Relaxed structures from a DFT study of the aqueous equilibrium C2H3O2S⁻ ⇌ C2H2O2S²⁻ + H⁺; ligand, in any protonation state: thioglycolate

They can include metastable forms and fragments. Learned potentials proposed many of the starting structures.

A dissolved species (2 C, 2 H, 2 O and 1 S atoms, charge -2, singlet), relaxed in B3LYP-D4 in a continuum of water:
7
pbc="F F F"
S 1.792 0.072 1.069
C 0.41 -0.482 -0.039
C -0.707 0.555 -0.091
O -0.641 1.464 -0.975
O -1.647 0.471 0.759
H 0.795 -0.645 -1.057
H -0.002 -1.434 0.332

A dissolved species with 12 outer waters (2 C, 26 H, 14 O and 1 S atoms, charge -2, singlet), relaxed in B3LYP-D4 in a continuum of water:
43
pbc="F F F"
S 2.045 -0.68 0.248
C 0.922 -1.42 -1.024
C -0.256 -0.499 -1.283
O -0.155 0.376 -2.187
O -1.298 -0.627 -0.56
H 1.485 -1.562 -1.956
H 0.563 -2.393 -0.665
O 1.388 4.086 -2.581
H 1.035 4.568 -3.344
H 0.59 3.741 -2.104
O -3.205 1.317 -0.824
H -2.549 0.573 -0.796
H -2.626 2.1 -0.877
O 0.36 -1.677 2.742
H 0.985 -1.397 2.017
H 0.921 -1.977 3.473
O -4.027 0.853 1.805
H -3.876 1.083 0.858
H -3.107 0.766 2.137
O -1.686 -2.763 1.1
H -1.02 -2.567 1.79
H -1.528 -2.046 0.437
O -1.277 0.487 2.057
H -0.779 -0.198 2.551
H -1.302 0.123 1.145
O 2.171 1.424 -3.245
H 1.983 2.371 -3.075
H 1.388 0.962 -2.862
O -4.268 -1.98 1.873
H -3.354 -2.261 1.637
H -4.241 -0.999 1.83
O 0.713 2.165 1.065
H -0.015 1.722 1.558
H 1.222 1.39 0.725
O -0.682 2.89 -1.221
H -0.597 2.014 -1.669
H -0.215 2.728 -0.366
O 3.432 -3.501 0.897
H 3.029 -2.611 0.734
H 4.091 -3.34 1.589
O 4.718 -0.824 -1.489
H 3.901 -0.754 -0.932
H 5.12 -1.661 -1.212

A dissolved species with 12 outer waters (2 C, 26 H, 14 O and 1 S atoms, charge -2, singlet), relaxed in B3LYP-D4 in a continuum of water:
43
pbc="F F F"
S 1.256 -0.404 1.186
C -0.416 -0.863 0.54
C -1.192 0.368 0.103
O -1.133 0.715 -1.122
O -1.845 1.013 0.97
H -0.291 -1.543 -0.312
H -0.971 -1.378 1.335
O 0.595 -0.41 -2.893
H -0.099 -0.078 -2.269
H 1.406 0.019 -2.539
O 0.466 -0.472 4.249
H 0.8 -0.446 3.312
H 0.889 0.286 4.68
O 2.607 -2.993 -0.051
H 2.26 -2.171 0.388
H 3.522 -2.774 -0.288
O -2.168 0.124 3.513
H -1.262 -0.064 3.846
H -2.027 0.448 2.586
O 2.566 0.974 -1.425
H 2.012 1.787 -1.437
H 2.241 0.509 -0.615
O -2.956 3.438 0.297
H -3.008 3.329 -0.674
H -2.551 2.581 0.578
O -3.345 -2.318 3.13
H -2.935 -1.431 3.297
H -4.019 -2.412 3.819
O -2.811 2.458 -2.385
H -2.236 2.955 -2.985
H -2.206 1.818 -1.93
O 2.656 -3.957 -4.442
H 3.337 -3.281 -4.574
H 2.102 -3.612 -3.696
O 1.082 -3.066 -2.392
H 1.621 -3.061 -1.568
H 0.878 -2.113 -2.564
O 0.98 2.772 1.586
H 1.855 3.081 1.863
H 1.073 1.786 1.524
O 0.602 3.013 -1.174
H 0.736 3.06 -0.2
H -0.072 2.311 -1.269

A dissolved species with 12 outer waters (2 C, 26 H, 14 O and 1 S atoms, charge -2, singlet), relaxed in B3LYP-D4 in a continuum of water:
43
pbc="F F F"
S 1.105 -0.495 1.198
C -0.424 -0.985 0.28
C -1.193 0.239 -0.188
O -0.968 0.686 -1.355
O -2.018 0.778 0.607
H -0.138 -1.594 -0.587
H -1.059 -1.585 0.945
O -3.636 -2.726 2.569
H -4.344 -2.858 3.216
H -3.285 -1.818 2.761
O 0.77 2.688 1.779
H 0.826 1.716 1.62
H 1.141 3.076 0.959
O 2.894 -2.74 -0.139
H 3.782 -2.367 -0.249
H 2.386 -2.034 0.345
O -2.627 3.442 0.207
H -1.992 3.635 -0.514
H -2.47 2.481 0.37
O -2.634 -0.228 3.04
H -1.771 -0.344 3.499
H -2.388 0.128 2.146
O -0.081 -0.594 4.132
H 0.362 -0.556 3.241
H 0.212 0.213 4.583
O -0.719 3.364 -1.896
H 0.18 3.528 -1.535
H -0.857 2.398 -1.74
O 1.572 -2.812 -2.581
H 1.344 -1.871 -2.766
H 2.073 -2.788 -1.733
O 2.693 0.988 -1.169
H 2.189 0.646 -1.941
H 2.25 0.541 -0.403
O 0.933 -0.153 -2.989
H 0.174 0.115 -2.391
H 0.712 0.184 -3.87
O -0.798 -4.084 -2.047
H 0.063 -3.64 -2.253
H -0.813 -4.866 -2.617
O 1.818 3.51 -0.726
H 2.522 4.159 -0.869
H 2.213 2.621 -0.941
